Relaxed structures: Fm-3m LaTe(100) on P42/mnm RuO2(110)

2 cells of LaTe(100) on 2 of RuO2(110), with [010] along [001]; the film is strained by −2.3% and −3.8% in the plane and +0.8% along its normal. The learned potential PET-MAD placed the film on the substrate, for up to three pairs of terminations. DFT then relaxed up to 6 Å on each side of the interface, with the rest of the substrate held and the rest of the film rigid, and the same atoms of each slab alone.

The interface (8 La, 32 O, 16 Ru and 8 Te atoms), relaxed in r2SCAN+rVV10:
64
Lattice="6.2205 0 0 0 6.3195 0 0 0 38.4" pbc="T T F"
O 3.106 0.005 6.964
O 6.216 0.005 6.964
Ru 1.553 0.001 8.056
Ru 4.663 0.001 8.056
O 1.556 1.961 8.088
O 4.666 1.961 8.088
O 1.558 4.363 8.087
O 4.668 4.363 8.087
Ru 0.002 3.162 8.232
Ru 3.112 3.162 8.232
O 0.002 0.001 9.346
O 3.112 0.001 9.346
O 3.109 3.159 10.101
O 6.219 3.159 10.101
Ru 0.001 0.002 11.285
Ru 3.112 0.002 11.285
O 1.556 1.221 11.3
O 4.667 1.221 11.3
Ru 1.555 3.16 11.315
Ru 4.665 3.16 11.315
O 1.557 5.1 11.302
O 4.667 5.1 11.302
O 0 3.16 12.535
O 3.11 3.16 12.535
O 0 0 13.236
O 3.11 0 13.236
Ru 1.555 0.004 14.469
O 1.556 1.934 14.481
O 4.666 1.932 14.479
Ru 0 3.159 14.473
Ru 3.111 3.158 14.473
O 1.556 4.385 14.479
O 4.666 4.383 14.48
Ru 4.665 6.313 14.47
O 0.002 6.319 15.68
O 3.109 6.318 15.68
O 3.11 3.161 16.406
O 6.22 3.161 16.406
Ru 3.111 0.004 17.574
Ru 6.219 0.004 17.574
Ru 1.555 3.089 17.599
Ru 4.665 3.237 17.6
O 1.555 1.185 17.668
O 4.665 5.14 17.666
O 4.665 1.248 17.843
O 1.555 5.079 17.824
O 0 3.167 18.984
O 3.11 3.167 18.984
La 4.665 1.928 20.209
La 1.555 4.416 20.199
Te 1.555 1.335 21.49
Te 4.665 5.008 21.488
La 1.558 1.573 24.574
La 4.668 4.76 24.572
Te 4.668 1.602 24.747
Te 1.558 4.731 24.747
Te 1.558 1.587 27.874
Te 4.668 4.747 27.874
La 4.667 1.588 28.089
La 1.557 4.747 28.089
La 1.553 1.596 30.973
La 4.663 4.756 30.973
Te 4.664 1.595 31.467
Te 1.553 4.755 31.467

The slab of P42/mnm RuO2(110) alone (32 O and 16 Ru atoms), relaxed in r2SCAN+rVV10:
48
Lattice="6.2205 0 0 0 6.3195 0 0 0 25.6" pbc="T T F"
O 3.106 0.005 6.877
O 6.216 0.005 6.877
Ru 1.553 0.001 7.969
Ru 4.663 0.001 7.969
O 1.556 1.961 8.002
O 4.666 1.961 8.002
O 1.558 4.363 8
O 4.668 4.363 8
Ru 0.002 3.162 8.146
Ru 3.112 3.162 8.146
O 0.002 0.001 9.259
O 3.112 0.001 9.259
O 3.109 3.159 10.015
O 6.219 3.159 10.015
Ru 0.001 0.002 11.199
Ru 3.112 0.002 11.199
O 1.556 1.221 11.214
O 4.667 1.221 11.214
Ru 1.555 3.16 11.229
Ru 4.665 3.16 11.229
O 1.557 5.1 11.215
O 4.667 5.1 11.215
O 0 3.16 12.448
O 3.11 3.16 12.448
O 0 0 13.149
O 3.11 0 13.149
Ru 1.555 0 14.361
Ru 4.665 0 14.361
O 1.555 1.936 14.388
O 4.665 1.936 14.388
Ru 0 3.159 14.404
Ru 3.11 3.159 14.404
O 1.555 4.384 14.389
O 4.665 4.384 14.389
O 0 0 15.574
O 3.11 0 15.574
O 3.11 3.158 16.33
O 6.22 3.158 16.33
Ru 0 6.317 17.431
Ru 3.11 6.317 17.431
O 1.555 1.202 17.571
O 4.665 1.202 17.571
Ru 1.554 3.158 17.636
Ru 4.665 3.158 17.636
O 1.555 5.113 17.569
O 4.665 5.113 17.569
O 3.11 3.159 18.713
O 6.22 3.159 18.714

The strained slab of Fm-3m LaTe(100) alone (8 La and 8 Te atoms), relaxed in r2SCAN+rVV10:
16
Lattice="6.2205 0 0 0 6.3195 0 0 0 24" pbc="T T F"
Te 1.559 1.585 6.748
Te 4.669 4.745 6.748
La 4.669 1.585 7.332
La 1.559 4.744 7.332
La 1.56 1.584 10.08
La 4.67 4.744 10.08
Te 4.67 1.584 10.511
Te 1.56 4.744 10.511
Te 1.56 1.582 13.53
Te 4.671 4.742 13.53
La 4.67 1.583 13.745
La 1.56 4.742 13.745
La 1.555 1.591 16.629
La 4.665 4.751 16.629
Te 4.666 1.59 17.124
Te 1.556 4.75 17.124
